Relaxed structures: amorphous Ga30Ge20Se50

A learned potential made each cell by melting and quenching, and DFT then relaxed it at 0 K.

A cell of the glass, with its volume free (Ga30Ge20Se50), relaxed in r2SCAN+rVV10:
100
Lattice="13.6148 0 0 0 13.6148 0 0 0 13.6148" pbc="T T T"
Ge 2.499 10.125 0.108
Se 8.038 2.015 0.278
Ge 6.156 7.039 0.258
Se 8.426 5.955 0.446
Se 1.915 6.565 0.434
Se 12.786 10.895 0.747
Ga 11.359 3.289 0.981
Se 1.377 0.176 1.087
Ga 8.619 12.013 1.121
Ge 9.171 9.705 1.404
Ge 4.593 10.951 1.447
Ga 12.636 13.234 1.47
Se 3.887 3.248 1.668
Ga 1.633 2.346 2.146
Se 12.053 7.25 2.054
Se 13.473 3.918 2.159
Ga 9.819 6.273 2.427
Ge 5.001 6.935 2.434
Ga 11.363 9.626 2.36
Ge 7.599 3.457 2.64
Ge 2.835 5.644 2.698
Se 10.082 3.908 2.965
Ge 5.429 9.246 3.102
Se 4.488 12.813 3.143
Se 7.779 12.998 3.167
Ga 2.139 13.109 3.319
Ge 7.849 9.493 3.415
Ga 4.285 1.718 3.485
Se 11.696 0.118 3.566
Ga 6.719 5.587 3.557
Se 1.173 11.105 4.107
Se 8.551 7.238 4.234
Se 2.011 1.654 4.444
Ge 8.227 1.662 4.369
Se 1.49 7.84 4.662
Se 11.532 10.003 4.815
Ge 8.638 11.425 4.949
Ga 12.791 12.17 4.985
Se 5.834 1.863 5.275
Se 3.886 4.731 5.407
Ga 4.764 9.741 5.386
Se 11.802 6.21 5.817
Ga 13.013 8.308 5.774
Se 12.857 2.9 5.907
Ga 2.666 10.647 6.111
Ge 2.177 6.192 6.334
Se 6.544 11.275 6.4
Ga 5.48 13.399 6.538
Se 3.08 13.053 6.574
Se 8.066 4.778 6.709
Ga 0.116 4.888 6.803
Ga 5.644 5.569 6.849
Se 5.312 7.972 7.147
Ga 9.865 6.569 7.264
Se 9.183 8.836 7.32
Se 12.993 12.879 7.307
Se 9.637 0.977 7.411
Ga 11.966 1.605 7.636
Ga 8.189 2.724 8.137
Se 13.131 9.148 8.153
Ge 1.982 9.501 8.189
Ge 3.153 7.281 8.408
Se 6.378 1.007 8.501
Se 2.184 2.078 8.547
Ge 1.7 13.119 8.636
Se 4.774 4.599 9.048
Se 0.633 5.427 9.223
Ga 4.474 2.201 9.397
Ge 10.54 12.189 9.423
Ga 9.143 8.338 9.627
Se 5.204 11.498 9.642
Se 10.51 6.287 9.681
Ga 12.723 7.257 9.651
Se 12.053 2.225 9.914
Ga 0.593 3.094 10.197
Se 6.864 7.576 10.156
Ga 3.077 10.479 10.202
Se 8.356 3.658 10.442
Ga 6.504 5.236 10.607
Se 12.534 12.471 10.872
Se 8.679 13.436 11.04
Se 9.791 10.193 11.055
Ga 7.351 1.784 11.618
Se 4.912 1.531 11.731
Ge 3.051 6.385 11.742
Ga 4.83 12.635 11.67
Se 13.329 8.289 11.825
Ga 12.105 10.432 11.916
Se 3.879 8.821 12.004
Se 2.451 12.054 12.032
Se 1.748 3.147 12.255
Ge 6.776 8.98 12.251
Se 11.787 4.86 12.681
Se 5.208 5.135 12.651
Ge 9.17 8.193 13.047
Ga 11.476 7.266 13.233
Ge 9.424 0.176 13.29
Se 11.683 1.143 13.394
Ga 0.485 4.703 13.528
Se 6.229 11.901 13.571

A cell of the glass, with its volume free (Ga30Ge20Se50), relaxed in r2SCAN+rVV10:
100
Lattice="13.6031 0 0 0 13.6031 0 0 0 13.6031" pbc="T T T"
Se 1.182 10.443 0.009
Se 4.61 10.124 0.235
Se 6.652 2.043 0.359
Se 11.577 3.395 0.356
Se 9.098 6.253 0.422
Ge 2.86 0.754 0.58
Ga 9.131 2.262 0.658
Ga 1.388 5.977 1.034
Se 8.235 10.387 0.998
Ga 10.378 11.684 1.045
Ga 11.419 5.67 1.091
Se 13.198 0.065 1.243
Ga 2.984 11.907 1.197
Se 5.749 6.368 1.369
Se 1.501 3.558 1.468
Ga 4.444 8.273 1.753
Ge 4.905 1.327 1.947
Se 9.956 0.222 2.053
Ga 12.946 2.479 2.096
Se 11.911 10.274 2.374
Se 2.191 7.682 2.687
Ge 5.731 12.733 2.841
Se 8.651 3.596 3.081
Ga 13.472 12.139 3.148
Ga 7.864 9.626 3.237
Se 4.852 3.358 3.261
Se 11.789 6.286 3.323
Ge 7.991 13.401 3.421
Se 2.153 11.203 3.572
Ga 2.588 3.109 3.673
Se 8.401 7.281 3.722
Se 5.417 9.537 3.675
Ga 10.713 4.337 4.163
Se 1.528 1.062 4.32
Se 12.149 2.458 4.342
Ga 11.045 10.785 4.593
Ga 8.277 1.838 4.745
Se 8.669 11.342 4.758
Ga 2.584 6.701 4.925
Ga 6.299 7.667 4.866
Se 1.293 4.703 5.016
Ge 3.06 13.019 5.016
Se 12.505 12.474 5.305
Ga 5.555 13.495 5.274
Se 4.82 5.997 5.735
Se 11.336 8.713 5.873
Se 6.211 2.229 6.042
Ga 9.301 7.383 6.103
Se 9.435 4.937 6.367
Se 1.534 8.35 6.382
Ge 3.64 9.806 6.603
Se 9.648 0.909 6.668
Se 7.294 8.619 6.917
Se 2.27 11.897 7.243
Ga 0.888 4.131 7.38
Se 0.195 1.813 7.535
Se 6.122 12.487 7.527
Se 12.808 5.74 7.708
Ga 7.491 1.239 7.899
Ga 5.611 7.091 7.868
Ga 11.332 1.997 8.114
Ge 11.799 9.666 8.22
Ge 10.929 4.412 8.311
Se 9.518 11.101 8.634
Ga 1.975 7.481 8.667
Ge 4.026 12.779 8.722
Se 3.586 1.603 8.793
Se 2.701 5.116 8.78
Se 10.228 7.636 8.833
Se 4.131 8.692 8.947
Se 6.643 5.346 9.041
Ga 1.279 1.397 9.736
Se 11.529 0.737 10.107
Se 0.356 8.386 10.155
Ga 9.222 9.318 10.177
Ge 7.458 1.938 10.281
Ge 10.753 5.777 10.412
Se 1.081 12.67 10.524
Ga 9.907 12.673 10.478
Ga 5.071 1.88 10.902
Se 7.545 13.107 10.891
Ge 13.298 6.129 11.011
Ge 3.434 11.995 11.043
Ga 2.022 4.627 11.154
Ge 6.773 6.291 11.224
Se 0.447 2.852 11.365
Se 7.238 8.778 11.426
Ge 9.512 2.679 11.682
Ge 8.823 5.104 11.86
Ge 2.942 9.628 11.931
Se 10.944 9.266 11.96
Se 4.064 3.679 12.199
Ge 4.484 0.076 12.426
Ge 11.102 11.687 12.359
Se 2.618 6.687 12.608
Ga 13.483 12.228 12.669
Ga 4.917 5.868 12.796
Ga 8.971 8.541 13.247
Ge 6.745 13.148 13.375
Se 13.031 6.986 13.506

A cell of the glass, with its volume free (Ga30Ge20Se50), relaxed in r2SCAN+rVV10:
100
Lattice="13.6164 0 0 0 13.6164 0 0 0 13.6164" pbc="T T T"
Se 11.197 5.157 0.096
Se 3.852 8.547 0.079
Ga 9.525 3.477 0.258
Ga 5.837 9.849 0.608
Se 7.338 4.369 0.675
Se 3.406 12.941 0.828
Se 7.572 8.136 1.096
Ga 9.668 9.298 1.146
Se 0.974 10.605 1.194
Ga 3.577 5.17 1.347
Se 9.291 11.746 1.306
Se 7.125 0.793 1.431
Se 0.384 2.655 1.477
Se 1.47 6.441 1.631
Ga 11.995 3.855 1.912
Se 10.276 2.131 2.159
Se 11.76 8.589 2.21
Ge 2.507 8.827 2.26
Ga 6.25 2.907 2.516
Ge 3.796 3.075 2.516
Ge 13.087 12.112 2.53
Ga 2.968 0.764 2.717
Ga 7.362 12.381 2.741
Se 5.655 10.74 2.823
Se 4.937 6.644 2.914
Ga 0.606 0.649 2.998
Ge 10.717 12.05 3.296
Se 8.977 5.971 3.501
Ga 7.182 7.745 3.531
Ga 1.16 5.645 3.922
Ga 11.164 6.954 3.904
Ge 3.268 11.333 3.994
Se 12.474 4.832 4.068
Se 9.987 10.104 4.549
Se 0.156 10.975 4.63
Ge 9.725 2.753 4.654
Se 7.215 2.879 4.701
Se 2.92 4.027 4.675
Ga 9.904 0.236 4.902
Se 3.939 0.076 4.972
Se 7.531 12.994 5.082
Ge 4.497 5.928 5.237
Se 0.017 1.326 5.325
Se 1.052 7.534 5.372
Ga 6.431 9.096 5.47
Ge 9.335 5.245 5.92
Ge 8.125 10.798 5.91
Se 4.303 10.246 5.958
Ga 13.091 12.68 6.112
Ge 6.664 5.188 6.308
Se 10.935 7.438 6.25
Ga 2.121 0.598 6.476
Ge 3.322 7.8 6.643
Se 10.818 12.627 6.899
Ga 13.145 6.891 7.278
Se 6.531 7.701 7.486
Se 6.23 1.418 7.592
Se 1.216 12.186 7.729
Se 13.342 4.593 7.763
Se 9.743 2.761 7.951
Ga 5.935 3.696 8.169
Se 2.149 2.167 8.355
Ge 8.231 10.772 8.444
Ga 10.269 0.571 8.695
Se 3.335 6.184 8.716
Se 10.229 9.612 8.9
Se 0.033 8.525 8.976
Ge 3.717 3.867 9.211
Se 12.548 1.117 9.425
Ga 6.438 9.297 9.379
Se 4.351 12.653 9.501
Ga 6.45 0.418 9.66
Se 10.498 6.011 9.876
Se 8.584 12.826 9.938
Ga 9.257 3.926 9.988
Ga 12.653 4.806 10.008
Ge 0.435 12.815 10.01
Ga 2.441 0.545 10.204
Se 7.013 4.743 10.185
Ga 1.816 7.427 10.153
Ga 9.456 8.19 10.662
Ge 4.678 10.558 10.704
Ge 12.179 2.737 11.315
Se 7.2 8.053 11.283
Ga 2.568 4.023 11.354
Ge 12.347 11.502 11.356
Se 0.76 5.667 11.576
Se 5.595 1.542 11.692
Se 9.767 2.246 11.732
Ge 2.627 9.355 11.656
Se 2.25 1.806 12.291
Ga 6.181 3.815 12.26
Ge 0.363 9.905 12.54
Se 6.35 11.412 12.457
Se 4.27 5.298 12.623
Se 10.669 9.163 12.567
Ga 13.483 1.533 12.99
Se 12.38 13.081 13.343
Ge 12.668 7.765 13.391
Ga 5.462 13.5 13.537

A cell of the glass, with its volume free (Ga30Ge20Se50), relaxed in r2SCAN+rVV10:
100
Lattice="13.6743 0 0 0 13.6743 0 0 0 13.6743" pbc="T T T"
Ga 7.402 10.124 0.021
Ge 7.816 0.662 0.119
Ga 10.568 8.745 0.242
Ga 13.608 9.607 0.433
Ga 2.133 1.214 0.649
Se 11.929 3.96 0.609
Se 4.663 1.022 0.732
Se 5.412 11.042 0.934
Ge 11.834 13.315 0.875
Se 8.153 3.122 0.997
Se 12.532 7.523 1.004
Ga 5.663 3.233 1.184
Se 2.318 5.865 1.272
Se 9.284 10.162 1.608
Se 5.859 7.042 1.689
Ge 12.479 1.861 1.786
Se 1.07 2.63 2.351
Ga 5.385 9.24 2.537
Se 8.05 13.531 2.538
Se 13.262 10.55 2.692
Se 2.541 12.913 2.713
Ge 5.197 13.353 3.02
Ga 8.88 2.033 3.073
Se 4.75 4.085 3.208
Ge 1.593 7.21 3.185
Ga 10.394 12.16 3.238
Se 9.702 6.859 3.326
Ge 12.691 8.092 3.454
Se 11.17 1.558 3.74
Ge 3.228 9.039 3.681
Ga 1.734 10.952 3.871
Ga 2.229 1.253 4.107
Ge 6.786 5.404 4.119
Se 7.085 9.995 4.167
Ge 4.579 1.972 4.488
Se 12.459 4.351 4.626
Ga 10.133 5.106 4.864
Se 8.333 3.407 4.961
Se 2.213 5.538 5.008
Ge 8.341 7.927 5.148
Se 10.299 9.544 5.799
Se 12.787 12.734 5.932
Ge 0.86 0.874 6.078
Ga 0.058 5.797 6.115
Se 3.626 8.977 6.12
Ga 5.736 10.284 6.136
Se 4.703 12.483 6.074
Se 8.603 12.931 6.233
Ge 1.303 11.634 6.302
Ga 12.818 2.664 6.487
Se 5.839 5.474 6.532
Ga 4.8 3.236 6.634
Se 13.477 8.094 6.606
Ga 3.717 6.606 6.695
Se 9.814 5.892 7.115
Ga 6.552 13.478 7.275
Ga 11.182 7.889 7.358
Ga 9.145 10.944 7.378
Se 10.797 1.861 7.535
Se 6.603 2.138 7.882
Se 7.212 9.516 7.986
Ga 2.131 13.33 7.974
Se 13.468 4.432 8.114
Ga 11.912 13.453 8.151
Se 3.12 3.635 8.555
Ga 10.955 4.259 8.793
Ge 2.829 6.123 8.923
Se 10.617 11.717 9.22
Ge 0.377 6.869 9.302
Se 0.759 9.645 9.641
Se 6.174 12.843 9.619
Se 0.189 13.19 9.606
Ge 3.908 0.108 9.662
Se 10.677 8.094 9.686
Ga 4.93 2.399 9.797
Se 4.237 9.309 10.066
Ga 6.419 10.482 10.115
Se 7.657 5 10.249
Ga 12.104 9.902 10.27
Se 12.337 2.683 10.938
Ge 4.056 6.96 10.913
Ge 10.021 5.268 11.103
Ga 2.413 10.499 11.227
Ga 0.325 0.988 11.486
Ge 6.663 2.92 11.488
Se 8.245 10.771 11.576
Se 3.197 12.716 11.685
Ga 6.206 6.248 11.78
Se 0.234 6.324 11.823
Se 1.994 2.624 12.207
Ge 10.367 3.004 12.519
Ga 0.012 4.055 12.457
Se 11.848 10.5 12.619
Se 10.237 0.494 12.825
Se 5.009 4.309 12.822
Ga 2.403 7.063 12.86
Se 9.325 6.824 13.261
Ge 7.096 7.729 13.447
Se 0.446 13.2 13.421
Se 2.242 9.5 13.471

A cell of the glass, with its volume free (Ga30Ge20Se50), relaxed in r2SCAN+rVV10:
100
Lattice="13.6175 0 0 0 13.6175 0 0 0 13.6175" pbc="T T T"
Se 6.515 4.746 0.219
Ge 3.733 2.632 0.252
Se 0.842 8.012 0.321
Ge 6.876 8.473 0.29
Se 7.587 1.454 0.61
Ge 1.225 2.13 0.616
Ga 2.327 6.198 1.056
Ga 3.33 11.928 1.311
Se 5.652 12.486 1.293
Ge 9.371 11.416 1.42
Se 10.986 6.073 1.523
Ge 7.041 10.573 1.566
Se 12.954 11.324 1.609
Ga 6.506 6.576 1.848
Ge 10.796 1.665 2.018
Ge 9.846 3.991 2.028
Ge 11.021 9.58 2.014
Se 1.924 0.101 2.096
Ga 0.816 9.55 2.282
Se 4.477 3.143 2.643
Se 0.979 4.885 2.647
Se 4.087 6.894 2.569
Se 3.052 10.091 2.921
Ge 9.513 13.316 2.984
Ga 12.562 6.235 3.278
Se 12.781 1.726 3.508
Ga 13.31 12.883 3.484
Ga 4.148 0.702 3.727
Ga 3.262 4.862 3.698
Se 6.346 9.774 3.771
Se 7.314 0.206 4.005
Se 7.239 5.837 4.114
Se 13.128 8.494 4.053
Ga 9.391 4.518 4.33
Se 10.937 12.543 4.767
Ga 7.53 8.042 5.167
Se 9.712 8.903 5.232
Se 11.568 5.341 5.283
Ga 2.787 10.927 5.255
Ga 7.06 11.551 5.354
Se 2.275 1.765 5.492
Ga 11.48 1.189 5.576
Se 0.607 11.894 5.574
Se 4.652 12.24 5.976
Se 9.624 2.736 6.05
Se 3.413 5.323 6.079
Ge 0.608 7.608 6.131
Ga 7.735 1.275 6.155
Se 2.694 8.785 6.443
Se 6.183 3.16 6.681
Ge 0.913 5.095 6.672
Ga 10.595 7.256 6.665
Ga 3.753 3.005 6.807
Ga 1.242 0.237 7.04
Se 6.109 8.041 7.038
Ge 8.865 11.297 7.038
Ge 12.681 0.976 7.694
Se 12.478 8.535 7.652
Se 9.23 5.674 7.753
Se 7.835 13.475 8.033
Ga 7.078 9.956 8.181
Ge 4.802 12.901 8.435
Se 12.568 3.103 8.804
Se 1.502 6.014 8.93
Ge 3.206 8.104 8.926
Se 2.26 12.731 8.92
Se 11.765 12.798 8.914
Ga 5.909 3.468 9.122
Se 3.492 3.03 9.254
Se 4.966 10.61 9.409
Ga 9.845 0.492 9.542
Ge 10.016 2.97 9.554
Ga 8.247 6.705 9.617
Se 5.818 5.885 9.712
Ga 13.236 7.415 9.769
Se 8.579 9.019 10
Se 1.331 9.252 10.232
Ga 2.871 0.927 10.409
Se 7.482 2.875 10.735
Ge 0.603 3.621 10.748
Se 8.537 12.645 11.195
Se 4.792 0.189 11.747
Se 9.353 6.016 11.687
Ga 11.746 6.828 11.713
Se 0.964 1.236 11.831
Se 11.777 10.86 11.812
Ga 10.696 2.951 11.946
Ge 5.262 11.325 11.884
Ga 7.143 0.852 11.952
Ga 5.198 5.815 12.093
Se 4.849 8.235 12.416
Ga 8.818 8.358 12.385
Ga 2.431 9.023 12.393
Se 12.602 4.517 12.518
Se 2.71 11.379 12.648
Se 2.972 4.873 12.745
Ga 10.241 12.358 12.932
Ge 11.129 8.947 13.125
Se 11.516 0.905 13.435
Ge 8.693 3.483 13.536

A cell of the glass, with its volume free (Ga30Ge20Se50), relaxed in r2SCAN+rVV10:
100
Lattice="13.7555 0 0 0 13.7555 0 0 0 13.7555" pbc="T T T"
Ga 10.883 5.998 0.097
Se 3.671 11.827 0.312
Se 9.622 7.994 0.549
Se 6.707 13.629 0.528
Se 3.063 1.663 0.707
Se 5.89 7.73 0.859
Se 2.051 8.734 0.915
Ga 11.05 1.867 1.025
Ga 3.732 6.971 1.279
Ge 7.692 1.938 1.506
Se 10.168 4.17 1.549
Ge 13.008 0.533 1.698
Ga 8.506 12.261 1.745
Ga 4.528 13.682 1.683
Ge 0.054 8.012 2.126
Ge 12.256 9.976 2.083
Se 0.07 4.123 2.191
Ga 2.799 10.61 2.219
Ga 1.227 1.854 2.358
Se 9.441 0.679 2.657
Ga 10.31 8.732 2.799
Ga 6.432 8.842 2.924
Se 6.409 3.117 3.122
Ge 12.88 12.195 3.059
Ge 8.432 10.21 3.19
Se 3.247 5.867 3.423
Ga 0.833 6.043 3.504
Se 1.491 12.137 3.472
Se 4.406 9.969 3.916
Se 4.906 13.401 3.973
Se 10.669 6.693 4.061
Se 2.326 2.521 4.403
Se 6.433 7.002 4.556
Se 11.903 2.743 4.697
Ga 4.177 7.692 4.737
Ge 6.941 2.426 5.384
Ge 12.422 12.727 5.427
Se 13.201 9.351 5.472
Ge 9.196 10.361 5.534
Ge 3.475 0.655 5.688
Ga 0.276 2.926 5.705
Se 8.738 4.172 5.872
Se 0.24 5.547 5.95
Ga 11.921 7.322 5.938
Ge 11.103 0.888 6.003
Se 7.694 12.222 6.098
Ge 1.061 13.373 6.069
Ga 8.654 0.784 6.188
Ga 11.409 10.892 6.646
Ge 4.815 2.766 6.814
Ga 7.486 6.012 6.897
Se 3.186 8.102 6.921
Ge 8.645 8.216 6.858
Ga 1.129 9.491 7.172
Se 5.209 5.253 7.431
Se 0.799 1.689 7.704
Se 1.771 11.727 7.825
Ga 1.714 6.397 7.852
Se 10.786 7.591 7.982
Ga 12.178 1.199 8.168
Ga 9.256 3.605 8.245
Se 6.739 9.289 8.198
Ga 7.264 11.655 8.398
Se 8.423 1.403 8.613
Se 5.317 13.026 8.749
Ga 5.951 1.727 8.764
Se 11.6 3.431 9
Se 0.338 8.074 8.974
Ge 11.266 10.961 9.207
Se 8.282 5.498 9.342
Se 2.315 4.889 9.595
Ga 6 4.809 9.693
Se 3.811 10.108 9.825
Se 9.149 12.177 9.801
Se 12.346 13.174 9.899
Ga 0.832 12.244 10.107
Ga 5.872 8.968 10.474
Ga 1.956 8.847 10.712
Se 2.404 0.164 10.836
Se 5.592 2.823 10.88
Se 9.236 8.545 10.918
Ge 11.638 8.949 10.944
Ge 4.595 12.299 11.095
Ge 2.949 6.569 11.199
Se 5.402 6.695 11.233
Ga 11.586 3.431 11.51
Se 10.725 5.599 11.564
Ga 8.652 10.677 11.663
Se 0.644 10.495 11.773
Se 0.041 2.99 12.307
Se 6.407 10.417 12.282
Se 10.026 1.775 12.52
Ga 2.027 13.545 13.211
Se 2.989 5.279 13.31
Ge 8.45 3.586 13.439
Ge 11.35 9.748 13.487
Se 9.926 11.782 13.46
Se 13.501 13.107 13.467
Ga 0.577 4.817 13.684
Se 13.15 6.944 13.733
